Relaxed surfaces of GeTe2 (Fdd2)

Miller indices refer to the conventional cell with roughly a = 13.5 Å, b = 25.9 Å, c = 7.9 Å. A slab's termination, or an adsorbate's site, needn't be the most stable one. Unless it was free, the lattice is the bulk crystal's, which may come from another functional.

A (011) slab (18 Ge and 36 Te atoms), relaxed in r2SCAN with the first 22 atoms held:
54
Lattice="13.5555 0 0 0 13.5569 0 0 0 25.3343" pbc="T T F"
Te 0.685 1.369 10.716
Te 9.482 8.147 10.716
Te 7.567 2.817 10.874
Te 2.6 9.596 10.874
Te 1.143 5.518 11.031
Te 9.023 12.297 11.031
Ge 5.063 2.252 11.206
Ge 5.103 9.03 11.206
Te 5.634 6.499 11.326
Te 4.532 13.278 11.326
Ge 3.389 5.658 12.342
Ge 6.778 12.437 12.342
Te 10.956 2.059 12.688
Te 12.766 8.837 12.688
Ge 8.452 2.347 13.277
Ge 1.715 9.125 13.277
Te 4.074 3.354 13.356
Te 6.093 10.132 13.356
Te 7.463 0.241 14.46
Te 2.704 7.019 14.46
Te 0.789 1.69 14.618
Te 9.378 8.468 14.618
Te 1.156 0.923 6.627
Te 9.01 7.702 6.627
Ge 11.346 3.555 6.978
Ge 12.376 10.333 6.978
Te 0.655 3.547 7.112
Te 9.512 10.326 7.112
Te 10.77 1.154 8.056
Te 12.952 7.932 8.056
Ge 13.114 0.306 8.625
Ge 10.608 7.084 8.625
Te 4.195 3.253 8.974
Te 5.972 10.031 8.974
Te 10.736 4.625 9.327
Te 12.986 11.403 9.327
Ge 1.696 3.454 9.59
Ge 8.471 10.232 9.59
Te 12.184 5.229 14.432
Te 11.538 12.007 14.432
Te 7.872 4.327 14.838
Te 2.295 11.105 14.838
Ge 11.852 0.98 14.895
Ge 11.87 7.758 14.895
Ge 10.232 4.359 15.931
Ge 13.49 11.137 15.931
Ge 1.805 0.716 16.728
Ge 8.362 7.495 16.728
Te 10.757 2.042 17.001
Te 12.965 8.82 17.001
Te 4.007 1.352 17.352
Te 6.16 8.13 17.352
Te 9.911 5.894 18.011
Te 0.255 12.672 18.011
